Relaxed structures from a DFT study of a Si dangling bond (backed by three C) near the interface of SiO2 on 4H-SiC(11-20)

They can include metastable forms and reference structures, such as a clean host or a free molecule. Learned potentials proposed many of the starting structures, and made any amorphous part.

A reaction's end (C80H4O57Si106), relaxed in r2SCAN:
247
Lattice="10.6618 0 0 0 10.0772 0 0.455 0.5969 26.1351" pbc="T T T"
H 9.325 1.975 0.102
C 8.278 2.053 0.495
Si 6.12 2.694 0.526
Si 2.802 0.16 0.62
C 2.826 2.083 0.588
C 6.403 9.521 0.613
Si 8.111 0.158 0.721
Si 4.574 5.198 0.71
C 4.553 7.087 0.657
C 10.051 7.215 0.74
Si 6.345 7.628 0.67
Si 1.042 2.65 0.791
C 0.935 4.537 0.784
C 6.339 4.598 0.792
Si 9.918 5.348 0.786
C 1.08 9.517 0.756
Si 1.175 7.671 0.889
Si 0.127 0.173 2.231
Si 5.446 0.17 2.154
C 5.495 2.05 2.232
Si 3.719 2.671 2.184
Si 9.017 2.741 2.191
C 3.691 4.558 2.235
C 7.273 7.105 2.224
Si 3.723 7.72 2.25
Si 9.048 7.761 2.239
C 3.674 9.622 2.192
C 9.015 9.648 2.236
C 0.122 2.062 2.274
C 9.024 4.622 2.272
Si 1.918 5.169 2.292
Si 7.237 5.211 2.29
C 1.986 7.039 2.372
Si 2.807 0.171 3.748
C 2.808 2.063 3.74
C 8.134 2.086 3.737
C 6.356 9.622 3.72
Si 8.126 0.193 3.764
Si 1.025 2.684 3.802
Si 6.352 2.688 3.762
C 1.022 4.565 3.82
C 6.351 4.576 3.808
Si 4.582 5.203 3.779
Si 9.913 5.215 3.81
C 4.614 7.104 3.774
C 9.921 7.114 3.787
Si 1.04 7.722 3.826
Si 6.382 7.735 3.763
C 1.031 9.612 3.768
Si 0.137 0.171 5.313
Si 5.468 0.174 5.284
C 0.135 2.062 5.33
C 5.472 2.065 5.313
Si 3.696 2.686 5.295
Si 9.022 2.696 5.303
C 3.692 4.577 5.317
C 9.022 4.582 5.334
Si 1.918 5.206 5.342
Si 7.244 5.21 5.332
C 7.256 7.108 5.31
Si 3.705 7.728 5.31
Si 9.027 7.735 5.319
C 3.693 9.616 5.293
C 9.017 9.627 5.303
C 1.927 7.102 5.351
Si 2.804 0.171 6.839
Si 8.131 0.175 6.845
C 2.802 2.065 6.836
C 8.132 2.069 6.844
C 4.589 7.104 6.845
Si 6.363 7.731 6.845
C 6.355 9.619 6.833
Si 1.024 2.689 6.868
Si 6.354 2.689 6.855
C 1.027 4.578 6.875
C 6.358 4.579 6.866
Si 4.583 5.209 6.855
Si 9.914 5.212 6.866
C 9.918 7.109 6.857
Si 1.033 7.73 6.873
C 1.025 9.619 6.854
C 5.465 2.067 8.397
C 10.794 2.068 8.411
Si 3.687 2.688 8.38
Si 9.018 2.693 8.391
C 3.695 4.577 8.394
C 9.025 4.581 8.397
Si 1.92 5.21 8.409
Si 7.25 5.211 8.399
C 1.923 7.106 8.404
C 7.254 7.107 8.384
Si 3.699 7.728 8.38
Si 9.028 7.732 8.392
C 3.689 9.616 8.38
C 9.018 9.621 8.385
Si 5.465 10.249 8.38
Si 10.795 10.252 8.396
C 2.792 2.061 9.91
C 8.124 2.068 9.931
Si 6.348 2.69 9.943
C 1.033 4.58 9.949
C 6.364 4.579 9.939
Si 4.588 5.206 9.931
Si 9.92 5.212 9.929
C 4.594 7.1 9.906
C 9.925 7.107 9.927
Si 1.036 7.732 9.938
Si 6.369 7.731 9.919
C 1.017 9.624 9.938
C 6.349 9.62 9.923
Si 2.796 10.245 9.922
Si 8.127 10.25 9.924
Si 1.018 2.692 9.957
Si 3.672 2.682 11.443
C 7.282 7.108 11.449
Si 3.707 7.716 11.436
C 5.449 2.07 11.489
C 10.777 2.083 11.519
Si 9.007 2.694 11.47
C 3.7 4.565 11.468
C 9.037 4.582 11.463
Si 1.933 5.213 11.485
Si 7.26 5.21 11.471
C 1.932 7.107 11.468
Si 9.053 7.738 11.466
C 3.681 9.606 11.463
C 9.01 9.625 11.462
Si 5.446 10.254 11.463
Si 10.786 10.261 11.482
C 2.739 2.038 12.923
C 4.651 7.039 12.909
C 8.087 2.051 13.003
Si 6.334 2.691 13.047
C 6.381 4.574 13.028
Si 4.6 5.162 13.013
Si 9.952 5.234 12.98
C 9.955 7.117 13.012
Si 1.075 7.746 13.02
Si 6.386 7.742 12.961
C 1.001 9.623 13.019
C 6.308 9.633 12.997
Si 2.768 10.235 12.999
Si 8.087 10.23 12.996
Si 1.022 2.728 13.071
C 1.083 4.625 13.059
Si 3.569 2.597 14.449
Si 3.858 7.683 14.408
Si 8.976 2.734 14.451
C 9.038 4.614 14.489
Si 7.288 5.303 14.507
C 2.076 7.209 14.541
C 7.263 7.163 14.509
Si 9.022 7.706 14.538
C 3.723 9.524 14.491
C 8.99 9.561 14.478
Si 10.699 10.221 14.522
C 5.358 2.043 14.577
C 10.721 2.04 14.595
C 3.726 4.501 14.598
Si 1.993 5.329 14.61
Si 5.451 10.224 14.592
H 8.498 9.939 15.382
H 2.87 2.083 15.642
O 4.759 7.262 15.744
O 0.962 5.058 15.839
O 3.062 9.479 15.819
O 6.2 9.466 15.848
O 5.468 2.698 15.892
O 6.436 5.009 15.871
Si 10.016 5.316 15.927
O 9.702 6.927 15.865
O 0.562 9.47 15.876
O 8.449 2.342 15.973
O 0.339 2.433 16.004
Si 4.986 4.29 16
Si 6.295 7.818 15.981
Si 1.784 8.408 15.97
Si 9.683 2.805 16.952
O 9.601 4.425 17.231
O 4.348 4.628 17.432
O 6.938 7.48 17.436
O 1.652 7.602 17.354
O 9.684 2.058 18.349
Si 7.16 8.119 18.922
Si 4.535 4.283 18.991
Si 1.723 7.794 18.953
O 8.602 8.872 18.977
O 5.853 9.054 19.148
O 3.301 8.038 19.22
O 3.966 2.82 19.279
O 6.101 4.312 19.364
O 0.626 8.925 19.352
O 3.71 10.435 19.624
O 1.388 6.477 19.845
Si 9.308 2.109 19.916
O 3.738 5.327 19.905
Si 4.403 9.023 19.858
Si 9.83 9.209 20.004
O 7.755 2.445 20.141
O 7.191 7.074 20.149
Si 3.28 1.746 20.24
O 1.686 1.986 20.248
O 9.679 0.659 20.477
Si 6.864 3.683 20.646
O 10.152 3.21 20.74
Si 2.455 5.707 20.803
Si 0.977 2.98 21.308
O 7.729 4.853 21.332
O 1.737 4.4 21.404
O 9.725 8.393 21.386
O 4.593 8.643 21.415
Si 7.167 6.34 21.59
O 3.688 1.797 21.799
O 5.809 3.214 21.753
O 3.007 6.614 22.032
O 5.647 6.347 22.162
Si 4.405 7.364 22.388
Si 4.977 2.196 22.668
O 8.102 6.998 22.732
O 0.99 2.309 22.794
Si 8.982 8.348 22.813
O 5.846 0.885 22.981
O 7.982 9.577 23.115
Si 7.144 0.634 23.909
O 8.014 2.017 23.889
O 4.415 7.892 23.911
O 4.523 2.907 24.028
O 10.13 8.27 23.96
O 9.986 3.73 24.064
Si 0.835 3.145 24.166
O 2.21 4.016 24.353
O 7.572 4.65 24.36
Si 8.515 3.332 24.661
Si 3.648 3.668 25.128
Si 3.965 8.355 25.38
Si 10.302 8.962 25.403
O 6.461 10.413 25.368
O 4.287 5.121 25.528
Si 7.763 5.823 25.502
O 7.468 7.449 25.466
O 0.954 9.961 25.532
O 3.863 9.994 25.477
O 9.135 10.082 25.523
O 0.76 2.469 25.651
O 9.371 5.636 25.685
O 2.474 7.748 25.704
H 1.918 5.529 26.049

A reaction's end (C80H4O57Si106), relaxed in r2SCAN:
247
Lattice="10.6618 0 0 0 10.0772 0 0.455 0.5969 26.1351" pbc="T T T"
C 8.084 2.111 0.528
Si 6.191 2.674 0.541
Si 2.794 0.153 0.61
C 2.799 2.074 0.577
C 6.419 9.502 0.571
Si 8.113 0.22 0.694
Si 4.571 5.186 0.706
C 4.547 7.077 0.655
C 10.042 7.221 0.733
Si 6.343 7.607 0.651
Si 0.999 2.633 0.761
C 0.924 4.53 0.77
C 6.327 4.585 0.827
Si 9.913 5.352 0.777
C 1.076 9.513 0.75
Si 1.167 7.67 0.88
Si 5.448 0.081 2.104
Si 9 2.733 2.112
Si 0.115 0.178 2.215
Si 3.635 2.688 2.153
C 3.676 4.558 2.23
C 7.267 7.108 2.218
Si 3.709 7.703 2.241
Si 9.039 7.774 2.226
C 3.664 9.605 2.182
C 9.003 9.662 2.217
C 0.107 2.06 2.261
C 9.023 4.623 2.263
Si 1.899 5.165 2.28
Si 7.246 5.22 2.29
C 5.36 1.961 2.39
C 1.972 7.032 2.366
H 4.989 1.584 3.369
Si 2.792 0.169 3.74
Si 8.123 0.196 3.748
C 2.775 2.07 3.741
C 8.146 2.093 3.72
C 6.353 9.612 3.71
Si 0.996 2.685 3.794
Si 6.413 2.738 3.811
C 1.01 4.566 3.816
C 6.352 4.595 3.813
Si 4.57 5.203 3.777
Si 9.903 5.217 3.8
C 4.607 7.101 3.77
C 9.909 7.12 3.78
Si 1.029 7.722 3.818
Si 6.379 7.728 3.759
C 1.02 9.613 3.758
Si 0.131 0.173 5.306
Si 5.47 0.169 5.286
C 0.125 2.063 5.331
C 5.478 2.081 5.325
Si 3.681 2.697 5.297
Si 9.021 2.7 5.299
C 3.685 4.583 5.317
C 9.017 4.587 5.332
Si 1.908 5.21 5.336
Si 7.245 5.222 5.343
C 1.919 7.106 5.345
C 7.251 7.113 5.312
Si 3.698 7.73 5.305
Si 9.023 7.741 5.314
C 3.689 9.622 5.288
C 9.009 9.632 5.296
Si 2.799 0.174 6.836
Si 8.13 0.18 6.842
C 2.798 2.068 6.837
C 8.127 2.074 6.843
C 4.583 7.109 6.842
Si 6.359 7.734 6.846
C 1.02 9.622 6.849
C 6.353 9.623 6.834
Si 1.018 2.692 6.866
Si 6.352 2.697 6.874
C 1.023 4.581 6.872
C 6.354 4.585 6.871
Si 4.578 5.214 6.856
Si 9.91 5.217 6.863
C 9.913 7.113 6.854
Si 1.028 7.734 6.869
C 5.46 2.07 8.405
C 10.791 2.072 8.41
Si 3.682 2.692 8.382
Si 9.015 2.697 8.391
C 3.69 4.58 8.394
C 9.022 4.585 8.396
Si 1.915 5.213 8.407
Si 7.247 5.216 8.403
C 1.919 7.109 8.401
C 7.25 7.111 8.384
Si 3.695 7.731 8.379
Si 9.025 7.736 8.391
C 3.685 9.62 8.379
C 9.015 9.625 8.383
Si 5.461 10.252 8.383
Si 10.792 10.255 8.393
C 2.789 2.064 9.911
C 8.122 2.071 9.93
Si 6.345 2.693 9.949
C 1.03 4.583 9.948
C 6.36 4.582 9.941
Si 4.584 5.21 9.932
Si 9.917 5.215 9.929
C 4.591 7.104 9.905
C 9.922 7.111 9.925
Si 1.032 7.735 9.937
Si 6.366 7.734 9.92
C 1.014 9.627 9.936
C 6.346 9.623 9.923
Si 2.792 10.248 9.922
Si 8.124 10.253 9.924
Si 1.015 2.695 9.957
Si 3.669 2.685 11.444
C 7.279 7.11 11.449
Si 3.704 7.718 11.436
C 5.446 2.072 11.492
C 10.774 2.086 11.519
Si 9.004 2.697 11.471
C 3.697 4.567 11.469
C 9.035 4.585 11.463
Si 1.93 5.215 11.486
Si 7.257 5.213 11.473
C 1.929 7.109 11.466
Si 9.05 7.741 11.466
C 3.678 9.608 11.462
C 9.007 9.627 11.461
Si 5.443 10.257 11.464
Si 10.783 10.263 11.482
C 2.737 2.04 12.925
C 4.649 7.041 12.908
C 8.085 2.053 13.003
Si 6.332 2.693 13.05
C 6.379 4.576 13.029
Si 4.597 5.164 13.015
Si 9.95 5.236 12.98
C 9.953 7.119 13.012
Si 1.073 7.748 13.02
Si 6.384 7.744 12.963
C 0.999 9.625 13.019
C 6.306 9.634 12.997
Si 2.765 10.237 12.999
Si 8.084 10.232 12.996
Si 1.019 2.73 13.073
C 1.081 4.627 13.059
Si 3.857 7.684 14.408
Si 3.567 2.598 14.451
Si 8.974 2.736 14.452
C 9.036 4.615 14.489
Si 7.286 5.304 14.508
C 2.074 7.21 14.54
C 7.261 7.164 14.51
Si 9.02 7.707 14.539
C 3.721 9.526 14.491
C 8.988 9.562 14.478
Si 10.698 10.221 14.524
C 5.356 2.043 14.578
C 10.719 2.041 14.598
C 3.724 4.502 14.601
Si 1.991 5.33 14.611
Si 5.449 10.225 14.593
H 8.495 9.94 15.382
H 2.867 2.084 15.643
O 4.757 7.263 15.744
O 0.959 5.058 15.838
O 3.059 9.481 15.818
O 6.199 9.467 15.848
O 5.467 2.696 15.893
O 6.434 5.009 15.871
Si 10.014 5.316 15.929
O 9.701 6.927 15.864
O 0.56 9.468 15.876
O 8.444 2.343 15.972
O 0.333 2.433 16.007
Si 4.985 4.289 16.004
Si 6.294 7.819 15.984
Si 1.783 8.408 15.971
Si 9.676 2.804 16.955
O 9.597 4.425 17.232
O 4.351 4.619 17.439
O 6.94 7.478 17.437
O 1.661 7.598 17.353
O 9.669 2.055 18.35
Si 7.17 8.114 18.924
Si 4.553 4.271 18.997
Si 1.741 7.786 18.953
O 8.618 8.857 18.973
O 3.321 8.029 19.213
O 5.867 9.056 19.151
O 3.997 2.804 19.288
O 6.123 4.308 19.356
O 0.643 8.916 19.352
O 3.717 10.424 19.639
O 1.407 6.467 19.841
Si 9.31 2.096 19.923
O 3.753 5.311 19.913
Si 4.417 9.015 19.861
Si 9.845 9.194 20.002
O 1.708 1.983 20.249
O 7.758 2.43 20.165
O 7.195 7.072 20.153
Si 3.301 1.74 20.255
O 9.689 0.645 20.473
Si 6.875 3.683 20.65
O 10.163 3.195 20.737
Si 2.466 5.694 20.806
Si 0.987 2.967 21.311
O 7.747 4.85 21.328
O 1.742 4.391 21.407
O 9.743 8.371 21.38
O 4.609 8.628 21.416
Si 7.181 6.333 21.593
O 3.712 1.792 21.814
O 5.801 3.247 21.75
O 3.02 6.602 22.033
O 5.663 6.337 22.172
Si 4.417 7.351 22.39
Si 5.007 2.203 22.672
O 8.121 6.98 22.737
O 1.004 2.283 22.788
Si 9.001 8.332 22.808
O 5.912 0.91 22.951
O 8.008 9.566 23.098
Si 7.196 0.639 23.894
O 8.083 2.002 23.925
O 4.417 7.884 23.911
O 10.14 8.265 23.962
O 4.57 2.885 24.054
O 10.039 3.759 24.054
Si 0.861 3.118 24.164
O 2.241 3.984 24.341
O 7.578 4.532 24.452
Si 8.643 3.277 24.753
Si 3.667 3.65 25.131
O 6.471 10.393 25.335
Si 3.962 8.347 25.376
Si 10.301 8.973 25.398
O 4.293 5.112 25.522
Si 7.76 5.773 25.52
O 7.444 7.398 25.459
O 0.968 9.947 25.521
O 3.863 9.987 25.473
O 9.151 10.108 25.515
O 0.745 2.438 25.636
O 9.372 5.64 25.677
O 2.472 7.74 25.702
H 1.91 5.518 26.034

A reaction's end (C80H4O57Si106), relaxed in r2SCAN:
247
Lattice="10.6618 0 0 0 10.0772 0 0.455 0.5969 26.1351" pbc="T T T"
C 8.076 2.144 0.538
Si 2.797 0.169 0.622
C 2.804 2.081 0.59
Si 6.144 2.627 0.622
Si 4.437 5.193 0.63
C 4.539 7.091 0.636
C 6.411 9.545 0.617
Si 8.112 0.248 0.711
C 10.051 7.236 0.741
Si 6.346 7.666 0.656
Si 1.003 2.633 0.77
C 0.93 4.534 0.768
C 6.3 4.673 0.789
Si 9.932 5.369 0.775
C 1.082 9.524 0.758
Si 1.173 7.683 0.885
H 6.029 5.589 1.367
Si 9.002 2.717 2.125
Si 0.123 0.184 2.225
Si 5.438 0.17 2.167
Si 3.693 2.661 2.183
C 3.678 4.555 2.208
C 7.287 7.102 2.224
Si 3.713 7.723 2.243
Si 9.055 7.79 2.234
C 3.669 9.621 2.191
C 9.009 9.673 2.227
C 5.444 2.044 2.29
C 0.115 2.063 2.271
C 9.069 4.611 2.267
Si 1.901 5.166 2.283
Si 7.348 5.202 2.376
C 1.98 7.037 2.367
Si 2.8 0.174 3.748
C 2.789 2.067 3.745
C 8.133 2.092 3.724
C 6.357 9.62 3.723
Si 8.126 0.202 3.759
Si 1.01 2.681 3.797
Si 6.35 2.675 3.776
C 1.025 4.565 3.819
C 6.359 4.571 3.807
Si 4.582 5.206 3.762
Si 9.929 5.219 3.816
C 4.616 7.104 3.763
C 9.919 7.12 3.784
Si 1.039 7.727 3.824
Si 6.385 7.739 3.765
C 1.027 9.615 3.764
Si 0.134 0.173 5.311
Si 5.467 0.174 5.287
C 0.128 2.063 5.33
C 5.469 2.065 5.327
Si 3.691 2.684 5.292
Si 9.017 2.694 5.293
C 3.698 4.578 5.304
C 9.024 4.584 5.331
Si 1.923 5.208 5.338
Si 7.247 5.211 5.343
C 1.927 7.103 5.347
C 7.255 7.107 5.311
Si 3.704 7.729 5.305
Si 9.027 7.739 5.319
C 3.691 9.617 5.291
C 9.014 9.629 5.301
Si 2.802 0.172 6.838
Si 8.13 0.177 6.844
C 2.799 2.067 6.836
C 8.129 2.071 6.842
C 4.588 7.104 6.84
Si 6.363 7.732 6.846
C 6.354 9.62 6.835
Si 1.021 2.689 6.865
Si 6.351 2.688 6.862
C 1.03 4.579 6.871
C 6.357 4.579 6.869
Si 4.584 5.21 6.85
Si 9.916 5.214 6.865
C 9.918 7.11 6.855
Si 1.033 7.732 6.871
C 1.024 9.62 6.852
C 5.463 2.067 8.402
C 10.793 2.07 8.41
Si 3.685 2.688 8.379
Si 9.017 2.693 8.389
C 3.695 4.578 8.389
C 9.026 4.582 8.395
Si 1.92 5.21 8.407
Si 7.25 5.212 8.401
C 1.923 7.107 8.402
C 7.253 7.107 8.384
Si 3.699 7.728 8.378
Si 9.028 7.734 8.392
C 3.688 9.617 8.379
C 9.017 9.622 8.384
Si 5.464 10.25 8.382
Si 10.794 10.253 8.395
C 2.791 2.062 9.909
C 8.123 2.069 9.929
Si 6.347 2.69 9.946
C 1.033 4.58 9.947
C 6.364 4.579 9.939
Si 4.588 5.207 9.93
Si 9.92 5.213 9.928
C 4.594 7.101 9.904
C 9.925 7.108 9.926
Si 1.035 7.733 9.937
Si 6.369 7.731 9.92
C 1.016 9.625 9.937
C 6.349 9.621 9.924
Si 2.795 10.246 9.922
Si 8.126 10.251 9.924
Si 1.017 2.693 9.956
Si 3.671 2.683 11.443
C 7.281 7.108 11.449
Si 3.707 7.716 11.436
C 5.448 2.07 11.49
C 10.776 2.084 11.519
Si 9.006 2.695 11.469
C 3.699 4.565 11.467
C 9.037 4.583 11.462
Si 1.932 5.213 11.485
Si 7.259 5.211 11.472
C 1.931 7.107 11.467
Si 9.053 7.739 11.466
C 3.68 9.606 11.462
C 9.009 9.626 11.461
Si 5.445 10.255 11.464
Si 10.785 10.261 11.482
C 2.739 2.038 12.924
C 4.65 7.039 12.908
C 8.086 2.051 13.001
Si 6.333 2.691 13.049
C 6.381 4.574 13.028
Si 4.599 5.162 13.013
Si 9.952 5.235 12.979
C 9.955 7.117 13.011
Si 1.075 7.747 13.02
Si 6.385 7.742 12.963
C 1 9.623 13.019
C 6.307 9.633 12.998
Si 2.767 10.235 12.999
Si 8.086 10.231 12.996
Si 1.021 2.728 13.072
C 1.083 4.625 13.058
Si 8.975 2.735 14.449
Si 3.858 7.682 14.409
Si 3.569 2.597 14.45
C 9.038 4.614 14.487
Si 7.287 5.303 14.508
C 2.075 7.209 14.541
C 7.263 7.163 14.511
Si 9.022 7.706 14.538
C 3.722 9.524 14.492
C 8.989 9.561 14.477
Si 10.698 10.221 14.523
C 5.357 2.042 14.578
C 10.72 2.04 14.597
C 3.725 4.501 14.6
Si 1.993 5.328 14.61
Si 5.45 10.223 14.593
H 8.496 9.939 15.381
H 2.868 2.083 15.643
O 4.758 7.261 15.745
O 0.961 5.055 15.838
O 3.06 9.477 15.82
O 6.2 9.466 15.849
O 5.467 2.696 15.893
O 6.435 5.008 15.871
Si 10.015 5.315 15.927
O 9.702 6.926 15.863
O 0.561 9.469 15.876
O 8.443 2.343 15.969
O 0.332 2.431 16.007
Si 4.986 4.288 16.004
Si 6.295 7.818 15.984
Si 1.782 8.406 15.972
Si 9.674 2.805 16.953
O 9.596 4.425 17.23
O 4.351 4.621 17.439
O 6.939 7.48 17.44
O 1.647 7.598 17.354
O 9.66 2.057 18.349
Si 7.159 8.122 18.926
Si 4.543 4.274 18.998
Si 1.722 7.783 18.954
O 8.603 8.872 18.98
O 5.849 9.057 19.142
O 3.304 8.02 19.214
O 3.99 2.804 19.283
O 6.11 4.319 19.37
O 0.627 8.914 19.358
O 3.685 10.422 19.607
O 1.388 6.464 19.843
Si 4.396 9.02 19.847
Si 9.302 2.109 19.921
O 3.735 5.308 19.913
Si 9.831 9.206 20.008
Si 3.285 1.736 20.24
O 7.752 2.446 20.165
O 7.188 7.086 20.16
O 1.695 1.994 20.253
O 9.684 0.659 20.476
O 10.155 3.213 20.73
Si 6.864 3.692 20.66
Si 2.451 5.696 20.808
Si 0.972 2.975 21.318
O 7.728 4.863 21.345
O 1.733 4.395 21.423
O 9.723 8.392 21.392
O 4.588 8.646 21.406
Si 7.167 6.35 21.601
O 3.706 1.765 21.796
O 5.792 3.235 21.755
O 3.005 6.615 22.028
O 5.647 6.357 22.173
Si 4.399 7.37 22.381
Si 4.992 2.183 22.662
O 0.962 2.284 22.792
O 8.099 7.008 22.75
Si 8.986 8.36 22.822
O 5.892 0.894 22.966
O 8.005 9.598 23.127
Si 7.177 0.665 23.92
O 8.033 2.045 23.941
O 4.403 7.911 23.9
O 4.534 2.861 24.037
O 10.128 8.284 23.974
O 10.006 3.764 24.082
Si 0.819 3.11 24.177
O 2.208 3.962 24.342
O 7.581 4.61 24.442
Si 8.594 3.311 24.785
Si 3.637 3.617 25.116
O 4.235 5.115 25.45
Si 3.952 8.382 25.363
Si 10.297 8.995 25.409
O 6.46 10.427 25.37
Si 7.775 5.859 25.469
O 7.457 7.478 25.452
O 0.971 9.959 25.528
O 3.856 10.015 25.469
O 9.148 10.133 25.532
O 0.729 2.437 25.655
O 9.369 5.687 25.688
O 2.473 7.754 25.701
H 1.916 5.515 26.029

A reaction's end (C80H4O57Si106), relaxed in r2SCAN:
247
Lattice="10.6618 0 0 0 10.0772 0 0.455 0.5969 26.1351" pbc="T T T"
H 8.939 2.155 0.072
Si 6.611 2.741 0.534
Si 2.818 0.143 0.614
C 2.794 2.066 0.559
C 4.574 7.058 0.648
C 6.438 9.524 0.632
C 6.392 4.618 0.724
Si 4.594 5.161 0.684
C 10.059 7.206 0.74
Si 6.351 7.646 0.66
Si 8.163 0.124 0.846
Si 1.003 2.621 0.794
C 0.932 4.518 0.789
Si 9.912 5.328 0.776
C 1.103 9.495 0.758
C 8.26 1.967 0.903
Si 1.185 7.649 0.888
Si 5.48 0.158 2.142
C 5.535 2.046 2.064
Si 3.747 2.656 2.122
C 3.717 4.537 2.216
C 7.294 7.101 2.211
Si 3.744 7.699 2.243
C 3.705 9.61 2.187
Si 0.165 0.142 2.256
C 0.188 2.029 2.327
Si 9.102 2.691 2.343
C 9.053 4.596 2.287
Si 1.937 5.147 2.285
Si 7.27 5.207 2.267
Si 9.084 7.724 2.265
C 9.071 9.581 2.312
C 2.007 7.018 2.37
Si 2.846 0.152 3.749
C 2.872 2.044 3.723
Si 6.389 2.667 3.709
C 6.383 9.612 3.721
Si 8.164 0.164 3.807
C 8.165 2.058 3.826
Si 1.09 2.659 3.82
C 1.06 4.541 3.825
C 6.378 4.555 3.777
Si 4.607 5.182 3.764
Si 9.949 5.192 3.82
C 4.639 7.085 3.768
C 9.957 7.08 3.807
Si 1.074 7.698 3.834
Si 6.406 7.721 3.757
C 1.074 9.586 3.782
Si 0.173 0.149 5.324
Si 5.498 0.155 5.281
C 0.175 2.041 5.343
C 5.505 2.048 5.273
Si 3.733 2.669 5.282
C 3.726 4.559 5.311
C 9.053 4.56 5.344
Si 1.951 5.186 5.345
Si 7.274 5.187 5.317
C 7.283 7.088 5.303
Si 3.734 7.708 5.31
Si 9.059 7.71 5.331
C 3.726 9.596 5.295
C 9.053 9.599 5.333
Si 9.054 2.674 5.351
C 1.959 7.08 5.357
C 2.837 2.048 6.829
Si 6.387 2.671 6.837
Si 4.613 5.191 6.85
C 4.618 7.085 6.844
Si 6.391 7.713 6.842
C 6.384 9.603 6.833
Si 2.835 10.229 6.839
C 8.162 2.048 6.875
Si 1.058 2.67 6.875
C 1.058 4.558 6.878
C 6.387 4.56 6.855
Si 9.944 5.194 6.873
C 9.948 7.088 6.868
Si 1.063 7.71 6.878
C 1.058 9.598 6.863
Si 8.162 10.232 6.863
C 5.492 2.05 8.382
C 0.16 2.051 8.416
Si 3.715 2.671 8.374
Si 9.045 2.676 8.408
C 3.723 4.56 8.39
C 9.053 4.564 8.402
Si 1.948 5.193 8.411
Si 7.277 5.193 8.394
C 1.951 7.088 8.409
C 7.28 7.09 8.382
Si 3.727 7.71 8.38
Si 9.056 7.714 8.399
C 3.717 9.599 8.382
C 9.047 9.602 8.398
Si 0.162 10.234 8.402
Si 5.492 10.232 8.378
C 2.819 2.046 9.905
C 8.148 2.052 9.939
Si 6.373 2.675 9.936
C 6.388 4.563 9.934
Si 4.613 5.191 9.928
Si 9.945 5.197 9.933
C 4.619 7.085 9.906
C 9.95 7.091 9.933
Si 1.061 7.717 9.942
Si 6.393 7.715 9.918
C 1.042 9.608 9.942
C 6.374 9.606 9.922
Si 2.821 10.23 9.922
Si 8.151 10.234 9.931
Si 1.044 2.677 9.959
C 1.058 4.564 9.951
Si 3.694 2.669 11.438
C 7.303 7.094 11.449
Si 3.729 7.702 11.436
C 5.47 2.056 11.482
C 10.799 2.069 11.519
Si 9.028 2.681 11.472
C 3.722 4.551 11.464
C 9.059 4.569 11.465
Si 1.955 5.199 11.486
Si 7.282 5.196 11.469
C 1.954 7.093 11.472
Si 9.075 7.724 11.469
C 3.703 9.592 11.463
C 9.032 9.611 11.467
Si 5.467 10.241 11.46
Si 10.808 10.247 11.483
C 2.759 2.025 12.918
C 4.669 7.027 12.909
C 8.105 2.038 13
Si 6.352 2.68 13.043
C 6.4 4.562 13.026
Si 4.619 5.15 13.009
Si 9.971 5.223 12.98
C 9.975 7.105 13.015
Si 1.094 7.734 13.023
Si 6.404 7.729 12.96
C 1.02 9.61 13.019
C 6.326 9.621 12.995
Si 2.786 10.223 12.998
Si 8.105 10.218 12.997
Si 1.042 2.716 13.069
C 1.102 4.613 13.058
Si 3.586 2.586 14.444
Si 8.992 2.726 14.442
Si 3.872 7.672 14.407
C 9.055 4.605 14.488
Si 7.302 5.292 14.509
C 2.091 7.198 14.547
C 7.28 7.152 14.509
Si 9.039 7.695 14.539
C 3.738 9.513 14.493
C 9.007 9.55 14.478
Si 10.716 10.213 14.517
C 5.374 2.033 14.573
C 10.737 2.031 14.589
C 3.742 4.489 14.59
Si 2.01 5.317 14.61
Si 5.466 10.215 14.588
H 8.517 9.929 15.384
H 2.884 2.073 15.635
O 4.773 7.252 15.742
O 0.979 5.046 15.839
O 3.079 9.465 15.823
O 6.216 9.46 15.843
O 5.479 2.687 15.891
O 6.445 4.998 15.872
Si 10.033 5.306 15.926
O 9.717 6.917 15.866
O 0.58 9.471 15.872
O 8.457 2.333 15.959
O 0.349 2.423 15.999
Si 4.994 4.28 15.996
Si 6.307 7.812 15.974
Si 1.794 8.401 15.974
Si 9.688 2.796 16.939
O 9.612 4.415 17.227
O 4.32 4.622 17.41
O 6.94 7.481 17.432
O 1.625 7.614 17.367
O 9.666 2.042 18.33
Si 7.116 8.121 18.92
Si 4.432 4.343 18.988
Si 1.642 7.868 18.96
O 8.529 8.921 19.005
O 5.794 9.032 19.142
O 3.198 8.182 19.243
O 3.766 2.936 19.331
O 0.537 8.999 19.319
O 5.986 4.331 19.396
O 3.791 0.476 19.702
O 3.656 5.46 19.835
Si 9.244 2.158 19.881
O 1.305 6.569 19.878
Si 4.363 9.081 19.883
Si 9.761 9.28 20.013
O 7.685 2.487 20.059
O 7.162 7.045 20.113
Si 3.178 1.806 20.292
O 1.572 1.948 20.301
O 9.593 0.726 20.495
Si 6.78 3.678 20.64
O 10.076 3.289 20.677
Si 2.385 5.76 20.787
Si 0.875 3.022 21.301
O 1.695 4.415 21.341
O 7.65 4.838 21.342
O 9.702 8.493 21.413
O 4.546 8.655 21.428
Si 7.119 6.346 21.572
O 5.753 3.126 21.738
O 3.53 1.893 21.868
O 2.955 6.621 22.043
O 5.59 6.343 22.116
Si 4.363 7.362 22.381
Si 4.868 2.189 22.694
O 8.045 7.084 22.664
O 0.788 2.402 22.799
Si 8.924 8.422 22.819
O 5.631 0.815 23.052
O 7.903 9.628 23.168
O 7.755 2.128 23.57
Si 7.021 0.696 23.877
O 4.416 7.866 23.911
O 10.059 8.322 23.977
O 4.505 2.961 24.059
O 9.711 3.655 24.148
O 7.461 4.985 24.109
Si 0.613 3.167 24.212
O 2.067 4 24.349
Si 8.07 3.475 24.404
Si 3.522 3.685 25.104
O 6.537 0.585 25.447
Si 7.77 5.925 25.42
O 7.485 7.541 25.435
Si 3.974 8.326 25.383
Si 10.296 8.998 25.421
O 4.25 5.091 25.529
O 0.994 9.939 25.523
O 3.905 9.967 25.484
O 9.194 10.181 25.583
O 0.651 2.482 25.684
O 9.359 5.665 25.661
O 2.486 7.722 25.705
H 1.914 5.507 26.054
